Relaxed structures from a DFT study of gaseous ZnMe(CH2SiMe3); name: methyl(trimethylsilylmethyl)zinc

They can include metastable forms and fragments. An ion may have rearranged or come apart. Learned potentials proposed many of the starting structures.

The neutral form of ZnMe(CH2SiMe3) (5 C, 14 H, 1 Si and 1 Zn atoms, singlet), relaxed in ωB97X-D3(BJ):
21
pbc="F F F"
Zn -1.579 0.565 1.354
C -1.741 0.814 3.275
H -2.63 0.299 3.676
H -1.829 1.882 3.537
H -0.86 0.415 3.806
C 1.553 1.143 -0.29
Si 0.391 -0.201 -0.904
C 0.702 -0.479 -2.734
C 0.773 -1.791 0.022
C -1.363 0.303 -0.555
H 2.605 0.893 -0.502
H 1.333 2.109 -0.775
H 1.462 1.289 0.8
H 0.046 -1.272 -3.129
H 1.746 -0.776 -2.926
H 0.5 0.439 -3.311
H 1.799 -2.138 -0.181
H 0.082 -2.598 -0.274
H 0.68 -1.656 1.114
H -2.063 -0.475 -0.91
H -1.607 1.237 -1.092

The cation of ZnMe(CH2SiMe3) (5 C, 14 H, 1 Si and 1 Zn atoms, charge +1, doublet), relaxed in ωB97X-D3(BJ):
21
pbc="F F F"
Zn -1.249 0.4 1.267
C -1.391 0.611 3.187
H -2.422 0.892 3.443
H -0.694 1.399 3.507
H -1.13 -0.344 3.665
C 1.399 1.281 -0.243
Si 0.423 -0.171 -0.869
C 0.596 -0.479 -2.701
C 0.688 -1.693 0.17
C -1.456 0.291 -0.802
H 2.474 1.09 -0.396
H 1.144 2.207 -0.782
H 1.272 1.465 0.838
H -0.035 -1.313 -3.04
H 1.653 -0.75 -2.87
H 0.367 0.417 -3.295
H 1.717 -2.057 0.01
H 0.001 -2.506 -0.11
H 0.598 -1.521 1.257
H -2.195 -0.49 -1.036
H -1.76 1.27 -1.201

The anion of ZnMe(CH2SiMe3) (5 C, 14 H, 1 Si and 1 Zn atoms, charge -1, doublet), relaxed in ωB97X-D3(BJ):
21
pbc="F F F"
Zn -0.431 2.213 -1.053
C -1.853 1.455 -2.261
H -1.938 2.015 -3.207
H -2.837 1.512 -1.755
H -1.667 0.391 -2.507
C -1.266 -0.745 0.897
Si 0.536 -0.259 0.622
C 1.521 -1.059 2.033
C 1.126 -1.089 -0.966
C 0.703 1.564 0.498
H -1.894 -0.397 0.061
H -1.655 -0.287 1.822
H -1.381 -1.839 0.985
H 2.599 -0.851 1.921
H 1.386 -2.155 2.059
H 1.203 -0.653 3.008
H 0.537 -0.741 -1.829
H 2.184 -0.844 -1.162
H 1.037 -2.188 -0.908
H 1.747 1.881 0.334
H 0.342 2.075 1.409

The neutral form of Zn(CH2SiMe3) (4 C, 11 H, 1 Si and 1 Zn atoms, doublet), relaxed in ωB97X-D3(BJ):
17
pbc="F F F"
Zn -0.187 -0.248 3.122
C -0.892 -0.283 -1.699
Si -0.047 -0.017 -0.044
C 1.546 -1.011 -0.01
C 0.367 1.805 0.141
C -1.132 -0.547 1.371
H -1.829 0.294 -1.761
H -0.244 0.033 -2.534
H -1.142 -1.345 -1.848
H 1.34 -2.092 -0.074
H 2.113 -0.832 0.918
H 2.2 -0.744 -0.856
H 0.928 1.998 1.07
H 0.985 2.161 -0.7
H -0.548 2.419 0.168
H -2.072 0.029 1.414
H -1.384 -1.621 1.324

The cation of Zn(CH2SiMe3) (4 C, 11 H, 1 Si and 1 Zn atoms, charge +1, singlet), relaxed in ωB97X-D3(BJ):
17
pbc="F F F"
Zn 0.185 -1.658 2.121
C -0.858 -0.402 -1.697
Si -0.085 0.11 -0.092
C 1.534 -0.871 0.174
C 0.259 1.924 0.07
C -1.171 -0.476 1.367
H -1.822 0.11 -1.843
H -0.205 -0.137 -2.544
H -1.041 -1.487 -1.737
H 1.371 -1.971 0.108
H 2.033 -0.605 1.135
H 2.305 -0.669 -0.589
H 0.712 2.174 1.042
H 0.948 2.26 -0.721
H -0.672 2.504 -0.029
H -1.439 0.277 2.122
H -2.052 -1.083 1.113

The anion of Zn(CH2SiMe3) (4 C, 11 H, 1 Si and 1 Zn atoms, charge -1, singlet), relaxed in ωB97X-D3(BJ):
17
pbc="F F F"
Zn 1.175 -1.397 -2.802
C -1.594 -0.832 -0.27
Si 0.093 -0.049 0.073
C 0.084 0.344 1.938
C 0.118 1.637 -0.783
C 1.422 -1.104 -0.569
H -1.731 -0.98 -1.355
H -2.425 -0.21 0.106
H -1.665 -1.824 0.21
H 1.017 0.857 2.23
H 0.017 -0.585 2.53
H -0.766 0.992 2.219
H -0.003 1.512 -1.872
H -0.684 2.301 -0.416
H 1.084 2.143 -0.613
H 2.435 -0.672 -0.465
H 1.422 -2.133 -0.161
